Relaxed structures: Im-3m Na(110) on P63/mmc Ta4AlC3(0001)

6 cells of Na(110) on 9 of Ta4AlC3(0001), with [001] along [5-4-10]; the film is strained by +4.0% and −1.9% in the plane and +0.2% along its normal. The learned potential PET-MAD placed the film on the substrate, for up to three pairs of terminations. DFT then relaxed up to 6 Å on each side of the interface, with the rest of the substrate held and the rest of the film rigid, and the same atoms of each slab alone.

The interface (Al9C27Na24Ta36), relaxed in r2SCAN+rVV10:
96
Lattice="-1.5592 8.102 0 -9.3554 0 0 0 0 35.84" pbc="T T F"
Al -7.796 0.896 7.13
Al -4.677 0.896 7.13
Al -1.559 0.896 7.13
Al -9.355 3.597 7.13
Al -6.237 3.597 7.13
Al -3.118 3.597 7.13
Al -7.796 6.297 7.13
Al -4.677 6.297 7.13
Al -1.559 6.297 7.13
Ta -6.241 0.004 9.324
Ta -3.122 0.004 9.324
Ta -0.004 0.004 9.324
Ta -7.8 2.704 9.324
Ta -4.681 2.704 9.324
Ta -1.563 2.704 9.324
Ta -9.359 5.405 9.324
Ta -6.241 5.405 9.324
Ta -3.122 5.405 9.324
C -9.357 1.801 10.517
C -6.239 1.801 10.517
C -3.12 1.801 10.517
C -7.798 4.502 10.517
C -4.68 4.502 10.517
C -1.561 4.502 10.517
C -9.357 7.203 10.517
C -6.239 7.203 10.517
C -3.12 7.203 10.517
Ta -7.797 0.899 11.804
Ta -4.679 0.899 11.804
Ta -1.56 0.899 11.804
Ta -9.357 3.6 11.804
Ta -6.238 3.6 11.804
Ta -3.12 3.6 11.804
Ta -7.797 6.3 11.804
Ta -4.679 6.3 11.804
Ta -1.56 6.3 11.804
C -6.238 0.001 13.122
C -3.121 0.003 13.122
C -0.001 0.003 13.122
C -7.798 2.702 13.122
C -4.679 2.702 13.122
C -1.561 2.704 13.123
C -9.355 5.404 13.123
C -6.239 5.403 13.122
C -3.119 5.404 13.122
Ta -9.357 1.816 14.461
Ta -6.237 1.812 14.465
Ta -3.119 1.815 14.464
Ta -7.797 4.514 14.462
Ta -4.679 4.514 14.461
Ta -1.559 4.517 14.463
Ta -9.357 7.216 14.464
Ta -6.239 7.214 14.465
Ta -3.121 7.218 14.459
C -7.798 0.908 15.756
C -4.683 0.907 15.759
C -1.57 0.916 15.751
C -9.358 3.612 15.752
C -6.236 3.599 15.753
C -3.117 3.617 15.754
C -7.795 6.307 15.757
C -4.682 6.307 15.752
C -1.556 6.319 15.753
Ta -6.246 0.001 16.936
Ta -0.018 0.025 16.916
Ta -7.801 2.704 16.92
Ta -4.671 2.708 16.927
Ta -1.566 2.715 16.932
Ta -9.357 5.412 16.928
Ta -6.237 5.386 16.917
Ta -3.115 5.428 16.913
Ta -4.694 8.099 16.919
Na -2.243 0.939 19.816
Na -6.09 1.925 19.783
Na -9.204 3.632 19.791
Na -3.53 4.451 19.839
Na -6.524 6.525 19.823
Na -10.052 7.188 19.809
Na -8.811 1.418 22.886
Na -6.228 4.144 22.881
Na -3.612 6.817 22.887
Na -5.424 0.122 23.005
Na -2.821 2.783 23.007
Na -9.579 5.486 23.013
Na -2.489 0.755 25.968
Na -5.867 2.106 25.968
Na -9.246 3.456 25.968
Na -3.269 4.806 25.968
Na -6.647 6.157 25.968
Na -10.025 7.507 25.968
Na -5.477 0.084 28.929
Na -8.856 1.434 28.929
Na -2.879 2.785 28.929
Na -6.257 4.135 28.929
Na -9.635 5.485 28.929
Na -3.658 6.836 28.929

The strained slab of Im-3m Na(110) alone (Na24), relaxed in r2SCAN+rVV10:
24
Lattice="-1.5592 8.102 0 -9.3554 0 0 0 0 22.4" pbc="T T F"
Na -2.464 0.778 6.557
Na -5.841 2.128 6.556
Na -9.219 3.483 6.558
Na -3.242 4.83 6.558
Na -6.62 6.18 6.554
Na -9.999 7.533 6.559
Na -5.445 0.102 9.663
Na -8.822 1.454 9.661
Na -2.845 2.803 9.663
Na -6.223 4.154 9.66
Na -9.602 5.505 9.664
Na -3.625 6.856 9.661
Na -2.493 0.774 12.656
Na -5.871 2.125 12.656
Na -9.249 3.475 12.656
Na -3.272 4.825 12.656
Na -6.651 6.176 12.656
Na -10.029 7.526 12.656
Na -5.481 0.103 15.617
Na -8.859 1.454 15.617
Na -2.882 2.804 15.617
Na -6.261 4.154 15.617
Na -9.639 5.505 15.617
Na -3.662 6.855 15.617

The interface (Al9C27Na24Ta36), relaxed in r2SCAN+rVV10:
96
Lattice="-1.5592 8.102 0 -9.3554 0 0 0 0 34.56" pbc="T T F"
Ta -9.354 0.004 6.593
Ta -6.236 0.004 6.593
Ta -3.117 0.004 6.593
Ta -7.795 2.704 6.593
Ta -4.676 2.704 6.593
Ta -1.558 2.704 6.593
Ta -9.354 5.405 6.593
Ta -6.236 5.405 6.593
Ta -3.117 5.405 6.593
C -7.794 0.903 7.794
C -4.675 0.903 7.794
C -1.557 0.903 7.794
C -9.353 3.604 7.794
C -6.234 3.604 7.794
C -3.116 3.604 7.794
C -7.794 6.305 7.794
C -4.675 6.305 7.794
C -1.557 6.305 7.794
Ta -9.351 1.803 9.077
Ta -6.233 1.803 9.077
Ta -3.114 1.803 9.077
Ta -7.792 4.503 9.077
Ta -4.673 4.503 9.077
Ta -1.555 4.503 9.077
Ta -9.351 7.204 9.077
Ta -6.233 7.204 9.077
Ta -3.114 7.204 9.077
C -9.353 0 10.402
C -6.235 0 10.402
C -3.116 0 10.402
C -7.794 2.7 10.402
C -4.676 2.7 10.402
C -1.557 2.7 10.402
C -9.353 5.401 10.402
C -6.235 5.401 10.402
C -3.116 5.401 10.402
Ta -7.792 0.889 11.728
Ta -4.671 0.899 11.73
Ta -1.554 0.896 11.734
Ta -9.356 3.596 11.728
Ta -6.228 3.595 11.725
Ta -3.117 3.598 11.74
Ta -7.795 6.295 11.724
Ta -4.668 6.299 11.732
Ta -1.556 6.295 11.739
C -9.355 1.794 13.008
C -6.226 1.798 13.003
C -3.121 1.808 13.015
C -7.799 4.501 12.994
C -4.673 4.508 13.015
C -1.569 4.5 13.022
C -9.349 7.192 13.014
C -6.228 7.212 12.997
C -3.111 7.204 13.021
Ta -3.111 0.009 14.216
Ta -7.786 2.696 14.182
Ta -4.679 2.709 14.226
Ta -1.553 2.69 14.221
Ta -9.355 5.384 14.216
Ta -6.245 5.414 14.184
Ta -3.122 5.406 14.242
Ta -10.894 8.096 14.225
Ta -7.783 8.1 14.208
Al -9.313 3.418 16.435
Al -6.319 3.778 16.409
Al -7.897 6.275 16.448
Al -1.483 0.819 16.473
Al -7.643 0.953 16.451
Al -4.678 0.951 16.496
Al -3.117 3.629 16.501
Al -1.531 6.269 16.518
Al -4.836 6.407 16.461
Na -8.982 0.121 19.097
Na -2.703 1.848 19.132
Na -9.316 4.783 19.126
Na -3.49 5.469 19.095
Na -6.642 7.184 19.133
Na -6.256 2.542 19.151
Na -9.144 2.32 22.066
Na -6.526 4.962 22.078
Na -3.937 7.689 22.09
Na -5.763 0.891 22.231
Na -3.17 3.631 22.209
Na -9.925 6.367 22.217
Na -8.772 0.253 25.164
Na -2.795 1.604 25.164
Na -6.173 2.954 25.164
Na -9.552 4.304 25.164
Na -3.575 5.655 25.164
Na -6.953 7.005 25.164
Na -5.783 0.932 28.125
Na -9.162 2.283 28.125
Na -3.184 3.633 28.125
Na -6.563 4.984 28.125
Na -9.941 6.334 28.125
Na -3.964 7.684 28.125
